Relaxed point defects in Ca2Ge7O16 (P-4b2)

Each is one defect in a periodic cell, named by the atoms that it adds and removes. Nearby atoms may have rearranged, and its site needn't be the most stable one. Unless it was free, the lattice is the bulk crystal's, which may come from another functional.

One interstitial O atom (Ca8Ge28O65), loosely relaxed in r2SCAN:
101
Lattice="0 0 9.3027 11.3725 0 0 0 11.3725 0" pbc="T T T"
Ca 9.504 3.783 0.04
Ge 9.891 7.212 0
O 8.031 0.221 1.002
O 2.51 5.447 1.004
O 8.932 5.98 1.043
O 3.766 8.321 1.049
O 3.234 11.048 1.008
O 5.643 1.328 1.139
O 2.17 2.796 1.103
O 7.578 3 1.075
O 0.02 7.015 1.149
O 9.455 8.724 1.07
O 5.694 9.981 1.133
O 11.226 1.256 1.204
O 0.073 4.311 1.156
O 4.927 4.158 1.544
O 6.482 7.221 1.523
O 9.991 1.942 1.635
O 0.802 9.818 1.575
Ge 0.997 2.156 2.264
Ge 6.415 3.559 2.295
Ge 0.015 5.667 2.292
Ge 4.959 7.785 2.253
Ge 10.626 9.3 2.276
Ge 5.721 11.339 2.259
Ge 3.532 4.938 2.357
Ge 7.846 6.418 2.369
Ge 2.197 10.614 2.369
Ge 8.895 0.707 2.474
O 1.844 0.822 3.133
O 7.317 4.886 3.113
O 4.085 6.464 3.103
O 9.774 10.658 3.093
O 7.109 0.037 3.398
O 1.357 5.647 3.447
O 10.063 5.696 3.468
O 2.719 9.392 3.544
O 4.437 11.3 3.467
O 5.917 2.486 3.612
O 0.333 3.138 3.573
O 3.023 3.731 3.568
O 8.375 7.624 3.564
O 11.083 8.208 3.594
O 5.446 8.844 3.583
O 8.579 2.006 3.654
Ca 3.75 1.795 4.568
Ca 9.484 3.817 4.633
Ge 1.523 4.152 4.642
Ge 9.885 7.209 4.632
Ca 1.905 7.536 4.607
Ca 7.595 9.494 4.63
Ge 4.215 9.804 4.619
Ge 7.129 1.588 4.718
O 8.132 0.319 5.687
O 1.949 2.654 5.716
O 2.481 5.396 5.658
O 8.926 5.978 5.686
O 3.778 8.315 5.692
O 9.445 8.7 5.719
O 3.233 11.028 5.655
O 5.628 1.32 5.801
O 7.591 3.064 5.773
O 0.013 4.329 5.797
O 0.018 7.024 5.796
O 5.715 9.997 5.786
O 10.59 1.575 6.225
O 4.949 4.203 6.188
O 6.507 7.252 6.194
O 0.776 9.826 6.193
Ge 0.76 2.124 6.929
Ge 4.971 7.802 6.903
Ge 10.634 9.246 6.924
Ge 5.673 11.335 6.936
Ge 9.207 0.748 7.029
Ge 6.426 3.633 6.979
Ge 3.548 4.972 6.999
Ge 0.006 5.679 6.951
Ge 7.876 6.44 7.032
Ge 2.174 10.614 7.009
O 1.65 0.783 7.737
O 9.74 10.577 7.744
O 7.311 4.943 7.817
O 4.09 6.49 7.751
O 7.006 0.022 8.086
O 1.367 5.679 8.085
O 10.054 5.692 8.127
O 4.33 11.312 8.083
O 8.677 1.944 8.23
O 5.946 2.504 8.245
O 3.051 3.757 8.184
O 8.401 7.643 8.222
O 5.423 8.882 8.224
O 2.682 9.395 8.197
O 0.347 3.201 8.264
O 11.106 8.18 8.251
Ca 3.811 1.846 9.192
Ca 7.588 9.502 9.242
Ge 7.159 1.522 9.275
Ge 1.575 4.194 9.275
Ca 1.898 7.551 9.276
Ge 4.185 9.812 9.274

One interstitial O atom (Ca8Ge28O65, charge +2, atomic moments summing to 1.7 μB), loosely relaxed in r2SCAN:
101
Lattice="0 0 9.3027 11.3725 0 0 0 11.3725 0" pbc="T T T"
Ge 4.153 9.819 0.013
O 10.342 1.763 0.897
O 1.979 2.66 0.933
O 8.248 0.292 0.975
O 2.455 5.372 0.955
O 8.895 6.046 1.024
O 7.618 3.016 1.087
O 11.348 4.357 1.097
O 0.012 7.072 1.131
O 3.7 8.335 1.102
O 9.453 8.788 1.059
O 3.319 11.096 1.144
O 5.723 1.326 1.198
O 5.683 9.966 1.163
O 11.199 1.152 1.525
O 4.864 4.042 1.578
O 6.405 7.187 1.556
O 0.762 9.965 1.604
Ge 6.416 3.525 2.295
Ge 3.483 4.921 2.306
Ge 11.349 5.703 2.252
Ge 4.9 7.771 2.29
Ge 10.639 9.279 2.281
Ge 5.551 11.312 2.278
Ge 7.808 6.421 2.366
Ge 2.183 10.658 2.429
Ge 1.437 2.428 2.564
Ge 8.618 0.406 2.679
O 7.305 4.868 3.101
O 4.024 6.404 3.108
O 1.867 0.86 3.24
O 9.765 10.569 3.199
O 2.806 3.555 3.376
O 1.338 5.622 3.408
O 10.038 5.722 3.44
O 7.013 11.274 3.391
O 8.349 7.64 3.54
O 8.596 1.928 3.578
O 5.933 2.466 3.645
O 0.222 3.19 3.569
O 11.105 8.179 3.571
O 5.343 8.831 3.633
O 2.66 9.444 3.615
O 4.412 11.353 3.597
Ca 9.401 3.858 4.561
Ge 9.863 7.235 4.604
Ca 1.9 7.528 4.578
Ge 1.363 4.213 4.7
Ca 7.464 9.357 4.734
Ge 4.15 9.823 4.7
Ge 7.13 1.632 4.783
Ca 3.783 1.851 4.766
O 2.507 5.352 5.579
O 8.098 0.314 5.66
O 1.845 2.689 5.688
O 8.894 6.015 5.665
O 9.426 8.715 5.693
O 7.595 3.105 5.778
O 11.266 4.391 5.801
O 0.008 7.059 5.76
O 3.708 8.333 5.755
O 3.222 11.07 5.752
O 5.658 1.35 5.89
O 5.653 10.01 5.856
O 10.542 1.56 6.167
O 4.897 4.131 6.2
O 6.469 7.284 6.198
O 0.761 9.833 6.185
Ge 0.684 2.108 6.912
Ge 11.301 5.755 6.936
Ge 4.93 7.801 6.932
Ge 10.61 9.266 6.899
Ge 9.178 0.75 7.008
Ge 6.408 3.642 6.993
Ge 3.501 4.947 6.991
Ge 7.86 6.479 7.024
Ge 5.655 11.345 7.007
Ge 2.107 10.633 7.05
O 4.044 6.461 7.744
O 9.723 10.594 7.733
O 1.572 0.803 7.758
O 7.295 4.971 7.801
O 1.321 5.662 8.024
O 7.027 0.041 8.122
O 2.958 3.722 8.147
O 9.989 5.788 8.1
O 8.667 1.98 8.193
O 0.217 3.208 8.213
O 8.362 7.699 8.209
O 11.091 8.2 8.225
O 4.346 11.349 8.183
O 5.97 2.537 8.295
O 5.367 8.866 8.268
O 2.623 9.467 8.287
Ca 3.876 1.921 9.241
Ca 9.36 3.957 9.202
Ge 1.455 4.172 9.206
Ca 1.908 7.517 9.215
Ge 7.206 1.539 9.294
Ge 9.861 7.289 9.295
Ca 7.567 9.519 9.258

One interstitial O atom (Ca8Ge28O65, charge -1, atomic moments summing to 0.8 μB), loosely relaxed in r2SCAN:
101
Lattice="0 0 9.3027 11.3725 0 0 0 11.3725 0" pbc="T T T"
Ca 3.818 1.909 0.012
Ge 1.575 4.241 0.014
Ge 4.159 9.862 0.011
Ca 9.567 3.725 0.06
Ca 1.793 7.647 0.105
O 8.19 0.273 1.006
O 0.931 0.526 1.04
O 2.521 5.499 1.037
O 8.84 5.912 1.026
O 3.759 8.339 1.04
O 7.633 2.996 1.058
O 0.043 4.422 1.108
O 9.349 8.654 1.071
O 3.272 11.09 1.104
O 5.719 1.318 1.162
O 2.087 2.864 1.182
O 11.257 7.039 1.227
O 5.695 10.007 1.161
O 4.907 4.063 1.522
O 6.464 7.262 1.526
O 0.9 9.421 1.616
O 10.469 1.851 1.653
Ge 0.848 2.04 2.228
Ge 10.631 9.111 2.215
Ge 6.429 3.506 2.261
Ge 3.567 4.941 2.347
Ge 11.358 5.658 2.349
Ge 4.938 7.821 2.254
Ge 1.977 10.738 2.296
Ge 5.73 11.345 2.318
Ge 9.237 0.747 2.354
Ge 7.793 6.394 2.365
O 9.998 10.633 2.965
O 7.236 4.873 3.102
O 4.144 6.454 3.093
O 1.765 0.873 3.326
O 7.115 11.322 3.439
O 4.466 0.014 3.533
O 0.371 3.237 3.537
O 1.332 5.727 3.487
O 9.998 5.651 3.484
O 2.632 9.532 3.536
O 8.693 1.905 3.596
O 5.989 2.429 3.592
O 3.09 3.817 3.626
O 8.314 7.588 3.575
O 5.368 8.88 3.601
O 11 8.151 3.655
Ge 7.208 1.472 4.645
Ca 3.768 1.857 4.608
Ca 9.547 3.735 4.646
Ge 1.541 4.194 4.625
Ca 1.805 7.655 4.626
Ge 4.117 9.882 4.593
Ge 9.805 7.162 4.663
Ca 7.486 9.418 4.685
O 8.184 0.252 5.683
O 1.975 2.725 5.737
O 7.638 2.984 5.717
O 2.449 5.444 5.702
O 8.849 5.933 5.685
O 3.694 8.38 5.695
O 9.376 8.672 5.743
O 3.221 11.089 5.711
O 5.7 1.331 5.819
O 0.022 4.344 5.827
O 11.316 7.03 5.85
O 5.635 10.008 5.827
O 4.885 4.058 6.139
O 6.477 7.348 6.144
O 10.595 1.621 6.2
O 0.775 9.744 6.203
Ge 0.766 2.18 6.912
Ge 6.407 3.51 6.885
Ge 4.928 7.882 6.871
Ge 10.608 9.187 6.918
Ge 9.25 0.733 7.008
Ge 3.573 4.964 6.977
Ge 0.011 5.677 6.996
Ge 7.763 6.414 6.992
Ge 2.127 10.625 7.012
Ge 5.649 11.357 6.972
O 1.608 0.804 7.688
O 7.175 4.909 7.712
O 4.186 6.469 7.688
O 9.804 10.579 7.736
O 7.016 0.001 8.106
O 10.017 5.644 8.13
O 4.336 0.006 8.153
O 8.712 1.927 8.208
O 3.06 3.807 8.225
O 1.343 5.743 8.155
O 8.31 7.581 8.215
O 5.375 8.915 8.237
O 2.643 9.453 8.246
O 5.977 2.473 8.251
O 0.364 3.215 8.285
O 11.022 8.152 8.288
Ge 7.208 1.5 9.279
Ge 9.794 7.139 9.294
Ca 7.548 9.482 9.26

One interstitial O atom (Ca8Ge28O65, charge +1, atomic moments summing to 0.9 μB), loosely relaxed in r2SCAN:
101
Lattice="0 0 9.3027 11.3725 0 0 0 11.3725 0" pbc="T T T"
O 0.322 10.825 0.721
O 2.476 5.367 1.021
O 8.933 6.022 1.028
O 9.444 8.743 1.044
O 3.174 11.075 0.959
O 8.106 0.315 1.072
O 5.648 1.378 1.135
O 1.925 2.643 1.062
O 7.616 3.044 1.077
O 11.362 4.364 1.138
O 3.755 8.354 1.082
O 0.043 7.084 1.164
O 5.676 10.038 1.158
O 10.594 1.547 1.601
O 4.937 4.197 1.561
O 6.49 7.27 1.582
O 0.741 9.968 1.704
Ge 5.698 0.036 2.27
Ge 0.751 2.141 2.288
Ge 6.439 3.602 2.288
Ge 0.019 5.708 2.289
Ge 4.952 7.817 2.286
Ge 9.192 0.762 2.39
Ge 3.531 4.954 2.379
Ge 7.883 6.458 2.383
Ge 10.492 9.207 2.365
Ge 2.548 10.825 2.57
O 7.352 4.921 3.117
O 4.054 6.496 3.116
O 9.679 10.585 3.147
O 1.661 0.853 3.175
O 1.355 5.661 3.45
O 4.243 11.343 3.359
O 6.935 0.038 3.514
O 10.057 5.746 3.455
O 8.446 7.703 3.534
O 8.67 1.956 3.583
O 5.957 2.516 3.601
O 0.262 3.217 3.592
O 3.003 3.733 3.558
O 11.151 8.204 3.629
O 5.417 8.898 3.615
O 2.702 9.387 3.592
Ca 9.452 3.861 4.598
Ge 1.498 4.156 4.634
Ca 1.941 7.503 4.631
Ca 7.609 9.533 4.648
Ge 7.174 1.558 4.662
Ca 3.799 1.908 4.656
Ge 9.905 7.221 4.668
Ge 4.206 9.758 4.723
O 8.132 0.32 5.698
O 1.926 2.667 5.707
O 7.613 3.046 5.726
O 2.47 5.377 5.68
O 8.905 6.003 5.665
O 9.474 8.719 5.722
O 3.236 11.043 5.657
O 5.661 1.345 5.804
O 11.354 4.33 5.796
O 0.037 7.024 5.808
O 3.779 8.285 5.763
O 5.71 10.022 5.825
O 10.597 1.536 6.201
O 4.91 4.139 6.203
O 6.484 7.216 6.222
O 0.785 9.856 6.207
Ge 0.739 2.126 6.914
Ge 6.434 3.591 6.937
Ge 0.007 5.668 6.945
Ge 10.646 9.275 6.937
Ge 5.702 0.011 6.962
Ge 9.212 0.756 7.033
Ge 3.519 4.922 7.028
Ge 7.883 6.434 7.043
Ge 4.972 7.752 6.97
Ge 2.178 10.633 7.029
O 1.675 0.817 7.73
O 7.334 4.905 7.776
O 4.058 6.443 7.794
O 9.724 10.583 7.757
O 7.017 0.039 8.136
O 1.342 5.631 8.101
O 10.036 5.736 8.096
O 4.337 11.315 8.085
O 8.698 1.955 8.24
O 5.96 2.504 8.245
O 2.996 3.71 8.211
O 8.394 7.665 8.216
O 2.678 9.4 8.214
O 0.268 3.184 8.25
O 11.131 8.204 8.26
O 5.422 8.853 8.273
Ca 3.755 1.834 9.217
Ca 1.977 7.466 9.225
Ge 7.181 1.559 9.297
Ca 9.456 3.861 9.259
Ge 1.498 4.136 9.291
Ge 9.903 7.237 9.28
Ca 7.574 9.52 9.27
Ge 4.182 9.823 9.28

One Ca vacancy (Ca7Ge28O64, charge -2), relaxed in r2SCAN:
99
Lattice="0 0 9.3027 11.3725 0 0 0 11.3725 0" pbc="T T T"
Ca 3.785 1.825 0.028
Ge 1.545 4.193 0.023
O 8.173 0.291 1.018
O 8.893 5.977 1
O 9.364 8.718 1.028
O 1.91 2.642 1.086
O 7.641 3.019 1.069
O 2.486 5.344 1.092
O 3.707 8.304 1.091
O 5.656 10.008 1.142
O 3.197 11.046 1.058
O 5.703 1.338 1.185
O 0.018 4.429 1.154
O 11.32 7.194 1.222
O 6.475 7.271 1.544
O 10.592 1.566 1.6
O 4.922 4.088 1.567
O 0.656 10.003 1.569
Ge 10.623 9.152 2.212
Ge 0.755 2.114 2.318
Ge 6.45 3.542 2.28
Ge 0.069 5.793 2.281
Ge 7.846 6.434 2.344
Ge 4.922 7.814 2.252
Ge 5.668 11.332 2.303
Ge 9.223 0.691 2.389
Ge 3.56 4.936 2.397
Ge 2.104 10.618 2.378
O 7.317 4.899 3.089
O 4.168 6.436 3.139
O 9.699 10.499 3.08
O 1.649 0.8 3.151
O 4.359 0 3.494
O 7.023 0.015 3.456
O 1.367 5.698 3.483
O 10.088 5.714 3.457
O 8.382 7.624 3.547
O 8.704 1.934 3.568
O 5.984 2.501 3.629
O 0.292 3.206 3.628
O 3.014 3.728 3.591
O 11.104 8.206 3.633
O 5.388 8.896 3.59
O 2.656 9.438 3.584
Ge 7.202 1.513 4.646
Ca 9.518 3.831 4.647
Ge 9.884 7.201 4.636
Ca 1.894 7.57 4.642
Ca 7.574 9.49 4.611
Ge 4.172 9.858 4.647
Ca 3.809 1.888 4.684
Ge 1.513 4.193 4.656
O 8.19 0.294 5.664
O 1.937 2.693 5.745
O 7.621 3.015 5.724
O 2.519 5.413 5.659
O 8.898 5.98 5.666
O 3.751 8.341 5.71
O 9.418 8.7 5.703
O 3.212 11.075 5.704
O 5.705 1.335 5.838
O 0.029 4.402 5.837
O 0.018 7.056 5.808
O 5.688 10.042 5.8
O 6.49 7.339 6.137
O 10.587 1.624 6.209
O 4.812 4.006 6.209
O 0.745 9.867 6.158
Ge 6.376 3.533 6.902
Ge 4.934 7.789 6.913
Ge 10.622 9.247 6.899
Ge 9.226 0.76 7.017
Ge 0.75 2.155 6.952
Ge 0.11 5.757 7.012
Ge 7.801 6.44 6.972
Ge 2.132 10.607 7.043
Ge 5.648 11.351 6.989
Ge 3.468 4.935 7.08
O 7.247 4.907 7.687
O 4.324 6.338 7.72
O 9.767 10.603 7.733
O 1.596 0.79 7.751
O 7.027 0.017 8.107
O 1.513 5.631 8.069
O 10.122 5.701 8.142
O 8.704 1.955 8.225
O 8.33 7.591 8.208
O 11.031 8.169 8.201
O 5.363 8.878 8.236
O 2.619 9.391 8.204
O 4.326 11.336 8.152
O 5.977 2.486 8.275
O 0.296 3.204 8.295
O 3.036 3.676 8.265
Ge 7.203 1.517 9.298
Ca 9.522 3.83 9.299
Ge 9.881 7.226 9.271
Ca 7.518 9.474 9.261
Ge 4.058 9.74 9.297

One Ca vacancy (Ca7Ge28O64, charge +2), loosely relaxed in r2SCAN:
99
Lattice="0 0 9.3027 11.3725 0 0 0 11.3725 0" pbc="T T T"
Ca 3.843 1.871 0.033
Ge 9.676 7.031 0.06
O 1.096 7.095 0.097
Ge 1.5 4.028 0.151
O 9.626 8.649 0.888
O 8.188 0.216 1.007
O 8.696 5.859 0.955
O 0.059 6.837 1.048
O 3.611 8.373 1.029
O 3.188 11.125 1.037
O 1.848 2.477 1.059
O 7.695 2.957 1.07
O 11.266 4.274 1.079
O 5.619 10.039 1.126
O 5.755 1.392 1.214
O 6.354 7.323 1.36
O 2.161 5.117 1.529
O 4.793 3.961 1.573
O 0.719 10.002 1.579
O 10.571 1.481 1.703
Ge 6.375 3.358 2.208
Ge 7.539 6.328 2.219
Ge 4.854 7.924 2.167
Ge 10.649 9.292 2.237
Ge 5.664 11.348 2.301
Ge 9.125 0.686 2.432
Ge 0.716 2.06 2.368
Ge 0.332 5.331 2.444
Ge 2.16 10.682 2.394
Ge 3.641 4.941 2.53
O 7.104 4.833 3.02
O 4.223 6.496 3.069
O 9.608 10.457 3.091
O 1.64 0.82 3.246
O 10.114 5.657 3.267
O 8.215 7.563 3.315
O 7.052 0.029 3.422
O 4.346 0.022 3.474
O 0.436 3.48 3.476
O 11.071 8.102 3.501
O 5.385 8.93 3.536
O 8.694 1.94 3.609
O 2.671 9.46 3.568
O 5.958 2.459 3.666
O 1.348 5.859 3.81
O 3.148 3.94 3.907
Ge 9.681 7.144 4.274
Ca 7.502 9.467 4.545
Ca 9.489 3.846 4.617
Ge 4.182 9.873 4.623
Ge 7.2 1.496 4.68
Ca 3.819 1.886 4.715
Ge 1.575 4.309 4.834
Ca 1.786 7.81 4.792
O 9.427 8.62 5.431
O 8.207 0.227 5.65
O 8.974 6.022 5.552
O 1.873 2.729 5.736
O 7.661 3.004 5.728
O 3.779 8.341 5.682
O 3.258 11.116 5.688
O 11.331 4.661 5.783
O 5.686 10.026 5.786
O 5.732 1.33 5.877
O 0.824 9.987 5.96
O 6.551 7.4 6.106
O 10.598 1.585 6.2
O 2.27 5.481 6.183
O 4.854 4.03 6.281
O 0.187 7.548 6.532
Ge 10.71 9.2 6.484
Ge 0.736 2.125 6.947
Ge 6.457 3.532 6.912
Ge 7.863 6.479 6.872
Ge 4.996 7.884 6.885
Ge 9.276 0.624 6.989
Ge 2.166 10.678 7.005
Ge 5.662 11.319 6.995
Ge 0.269 5.836 7.07
Ge 3.67 4.997 7.208
O 7.383 4.935 7.621
O 9.885 10.373 7.57
O 1.6 0.823 7.773
O 4.433 6.448 7.787
O 4.32 0.009 8.138
O 0.371 3.42 8.11
O 10.2 5.793 8.138
O 8.478 7.648 8.097
O 7.052 11.345 8.104
O 8.808 1.811 8.226
O 5.371 8.973 8.215
O 2.57 9.435 8.161
O 6.064 2.518 8.3
O 3.055 3.886 8.454
O 1.411 5.902 8.554
Ca 9.426 3.817 9.137
Ge 7.267 1.461 9.274
Ca 7.504 9.44 9.297
Ge 4.017 9.807 9.261

One Ca vacancy (Ca7Ge28O64, charge -1, atomic moments summing to 0.9 μB), loosely relaxed in r2SCAN:
99
Lattice="0 0 9.3027 11.3725 0 0 0 11.3725 0" pbc="T T T"
Ca 3.784 1.822 0.025
Ge 1.533 4.182 0.026
O 8.168 0.285 1.02
O 8.905 5.98 1.017
O 9.394 8.724 1.01
O 3.191 11.047 1.049
O 1.905 2.648 1.089
O 7.638 3.015 1.068
O 0.016 4.438 1.146
O 2.467 5.351 1.119
O 3.705 8.306 1.095
O 5.647 10.007 1.146
O 5.699 1.336 1.181
O 11.329 7.191 1.205
O 6.475 7.274 1.539
O 10.587 1.567 1.597
O 4.922 4.092 1.562
O 0.665 9.998 1.563
Ge 10.624 9.182 2.218
Ge 0.75 2.104 2.32
Ge 6.45 3.537 2.279
Ge 0.055 5.792 2.282
Ge 7.833 6.431 2.348
Ge 4.929 7.821 2.258
Ge 5.671 11.336 2.305
Ge 9.216 0.696 2.388
Ge 3.584 4.938 2.413
Ge 2.108 10.619 2.378
O 7.312 4.896 3.091
O 4.168 6.445 3.146
O 9.697 10.506 3.087
O 1.649 0.799 3.153
O 7.024 0.014 3.456
O 1.37 5.699 3.473
O 10.09 5.71 3.465
O 8.382 7.624 3.544
O 4.356 11.371 3.489
O 8.701 1.935 3.569
O 5.98 2.496 3.625
O 0.294 3.212 3.621
O 3.02 3.739 3.6
O 11.1 8.183 3.611
O 5.394 8.896 3.596
O 2.663 9.435 3.578
Ge 7.201 1.511 4.646
Ca 9.509 3.822 4.648
Ge 9.871 7.199 4.637
Ca 1.903 7.581 4.642
Ca 7.57 9.493 4.615
Ge 4.175 9.862 4.647
Ca 3.811 1.883 4.682
Ge 1.513 4.181 4.657
O 8.186 0.292 5.668
O 7.621 3.013 5.723
O 2.5 5.411 5.679
O 8.904 5.981 5.675
O 3.749 8.348 5.714
O 9.43 8.706 5.692
O 3.211 11.078 5.698
O 5.704 1.336 5.838
O 1.939 2.693 5.75
O 0.025 4.403 5.83
O 0.02 7.055 5.817
O 5.686 10.04 5.806
O 6.488 7.337 6.136
O 10.585 1.62 6.207
O 4.819 4.006 6.206
O 0.756 9.862 6.15
Ge 0.749 2.141 6.948
Ge 6.382 3.527 6.904
Ge 4.934 7.794 6.912
Ge 10.625 9.271 6.883
Ge 9.223 0.761 7.017
Ge 0.107 5.743 7.011
Ge 7.791 6.435 6.971
Ge 2.139 10.61 7.04
Ge 5.654 11.355 6.989
Ge 3.496 4.936 7.074
O 7.25 4.901 7.693
O 4.316 6.348 7.725
O 9.773 10.604 7.737
O 1.596 0.788 7.757
O 7.027 0.012 8.111
O 1.508 5.639 8.085
O 10.128 5.698 8.149
O 4.324 11.33 8.146
O 8.701 1.952 8.226
O 8.334 7.586 8.206
O 11.037 8.149 8.172
O 5.364 8.872 8.244
O 2.621 9.386 8.2
O 5.972 2.48 8.273
O 0.298 3.215 8.278
O 3.043 3.706 8.285
Ge 7.2 1.513 9.299
Ca 9.511 3.82 9.299
Ge 9.869 7.216 9.265
Ca 7.515 9.471 9.265
Ge 4.063 9.747 9.295

One Ca vacancy (Ca7Ge28O64, charge +1, atomic moments summing to 0.9 μB), loosely relaxed in r2SCAN:
99
Lattice="0 0 9.3027 11.3725 0 0 0 11.3725 0" pbc="T T T"
Ca 3.822 1.858 0.046
Ge 1.571 4.207 0.061
O 9.458 8.668 0.922
O 8.21 0.256 0.997
O 0.001 4.653 1.029
O 8.964 6.039 0.976
O 3.223 11.107 1.044
O 1.911 2.676 1.101
O 7.674 2.983 1.056
O 3.693 8.33 1.077
O 5.639 10.021 1.149
O 5.742 1.349 1.191
O 2.379 5.35 1.263
O 0.703 10.141 1.428
O 6.503 7.363 1.48
O 10.585 1.649 1.592
O 4.894 4.037 1.552
O 0.34 7.372 2.01
Ge 10.606 9.43 2.017
Ge 6.45 3.496 2.242
Ge 4.932 7.863 2.222
Ge 0.77 2.102 2.32
Ge 7.806 6.442 2.27
Ge 5.674 11.344 2.306
Ge 9.201 0.771 2.359
Ge 3.627 4.947 2.444
Ge 2.146 10.667 2.359
Ge 0.254 5.585 2.487
O 7.302 4.907 2.992
O 4.258 6.451 3.123
O 9.733 10.572 3.05
O 1.633 0.813 3.18
O 11.186 8.12 3.194
O 7.047 0.009 3.438
O 4.352 0.013 3.479
O 0.377 3.371 3.508
O 10.141 5.66 3.479
O 8.405 7.6 3.487
O 8.717 1.948 3.575
O 6.012 2.495 3.631
O 5.389 8.919 3.581
O 2.637 9.464 3.558
O 3.129 3.804 3.732
O 1.473 5.701 3.744
Ge 7.222 1.489 4.639
Ge 9.776 7.079 4.62
Ca 7.544 9.47 4.607
Ge 4.169 9.877 4.628
Ca 3.844 1.867 4.695
Ca 9.559 3.753 4.673
Ca 1.884 7.682 4.719
Ge 1.596 4.158 4.765
O 9.542 8.708 5.51
O 8.206 0.256 5.643
O 8.819 5.912 5.647
O 7.683 2.978 5.718
O 11.326 7.022 5.719
O 3.74 8.37 5.706
O 3.209 11.09 5.685
O 1.947 2.638 5.762
O 5.677 10.041 5.798
O 5.745 1.345 5.858
O 0.046 4.352 5.855
O 2.451 5.399 5.977
O 6.418 7.32 6.035
O 0.829 9.728 6.136
O 10.588 1.635 6.203
O 4.892 3.982 6.188
Ge 10.667 9.19 6.836
Ge 6.441 3.429 6.89
Ge 7.647 6.369 6.888
Ge 4.937 7.865 6.901
Ge 9.243 0.715 6.994
Ge 0.744 2.127 6.977
Ge 0.034 5.741 6.951
Ge 2.161 10.6 7.034
Ge 5.657 11.344 6.997
Ge 3.726 4.934 7.138
O 7.199 4.867 7.694
O 9.817 10.536 7.664
O 1.546 0.743 7.763
O 4.404 6.406 7.779
O 10.03 5.66 8.056
O 1.398 5.777 8.126
O 8.195 7.606 8.062
O 4.317 11.363 8.136
O 7.046 11.362 8.102
O 8.731 1.91 8.21
O 10.999 8.046 8.163
O 5.384 8.93 8.227
O 2.633 9.387 8.2
O 5.988 2.454 8.283
O 0.356 3.255 8.288
O 3.083 3.813 8.346
Ge 9.659 7.204 9.053
Ge 7.228 1.483 9.283
Ca 9.539 3.781 9.296
Ca 7.463 9.46 9.286
Ge 4.055 9.772 9.293

One Ca vacancy (Ca7Ge28O64, charge +3, atomic moments summing to 0.9 μB), loosely relaxed in r2SCAN:
99
Lattice="0 0 9.3027 11.3725 0 0 0 11.3725 0" pbc="T T T"
Ca 7.66 9.447 0.011
Ge 4.265 9.821 0.114
Ge 1.426 4.092 0.189
O 0.281 6.807 0.327
O 8.753 5.865 0.905
O 9.774 8.532 0.89
O 3.682 8.377 1.043
O 3.228 11.078 1.019
O 8.151 0.238 1.052
O 1.827 2.508 1.051
O 7.631 2.961 1.068
O 11.194 4.302 1.116
O 5.686 1.349 1.165
O 5.757 10.024 1.2
O 6.351 7.232 1.378
O 4.786 4.002 1.623
O 2.093 5.129 1.61
O 0.76 10.087 1.631
O 10.578 1.467 1.715
Ge 6.378 3.424 2.245
Ge 7.638 6.331 2.196
Ge 4.884 7.838 2.215
Ge 10.715 9.27 2.224
Ge 5.731 0.017 2.332
Ge 0.737 2.015 2.359
Ge 2.241 10.672 2.433
Ge 9.143 0.664 2.456
Ge 3.597 4.931 2.577
Ge 0.333 5.154 2.583
O 7.189 4.846 3.037
O 9.616 10.412 3.05
O 4.135 6.497 3.133
O 1.737 0.841 3.244
O 10.118 5.653 3.265
O 8.28 7.598 3.273
O 11.153 8.049 3.448
O 4.357 11.326 3.441
O 7.063 0.005 3.489
O 0.457 3.43 3.49
O 8.709 1.907 3.65
O 5.967 2.419 3.636
O 5.415 8.842 3.581
O 2.707 9.412 3.584
O 1.331 5.803 3.913
O 3.153 3.932 3.967
Ge 9.73 7.172 4.261
Ca 3.82 1.863 4.649
Ca 9.408 3.873 4.616
Ca 7.536 9.43 4.584
Ge 4.221 9.813 4.621
Ge 7.201 1.482 4.714
Ca 1.803 7.768 4.796
Ge 1.592 4.267 4.916
O 9.506 8.645 5.403
O 8.953 6.04 5.485
O 3.28 11.131 5.624
O 8.168 0.211 5.714
O 7.601 3.01 5.739
O 1.9 2.688 5.79
O 11.316 4.541 5.789
O 3.758 8.373 5.788
O 5.692 9.982 5.806
O 5.688 1.291 5.865
O 0.807 9.976 5.904
O 10.595 1.559 6.209
O 6.602 7.395 6.151
O 4.794 4.043 6.329
O 2.179 5.459 6.319
O 0.168 7.471 6.514
Ge 10.747 9.146 6.561
Ge 6.415 3.56 6.933
Ge 7.943 6.457 6.89
Ge 5.053 7.873 6.908
Ge 2.11 10.787 6.858
Ge 9.288 0.601 7.008
Ge 0.696 2.154 6.97
Ge 5.636 11.293 6.99
Ge 0.19 5.746 7.074
Ge 3.648 5.026 7.28
O 7.331 4.953 7.633
O 9.893 10.357 7.599
O 1.582 0.832 7.777
O 4.405 6.486 7.829
O 9.993 5.635 7.936
O 8.583 7.679 8.061
O 4.196 11.209 8.074
O 8.769 1.769 8.241
O 0.332 3.414 8.151
O 2.353 9.481 8.165
O 6.944 11.319 8.178
O 6.011 2.496 8.281
O 5.429 8.943 8.262
O 3.005 3.97 8.548
O 1.186 8.945 8.506
O 1.083 5.974 8.72
Ca 9.387 3.776 9.161
Ge 9.804 6.947 9.248
Ge 7.215 1.458 9.286
Ca 3.781 1.844 9.282
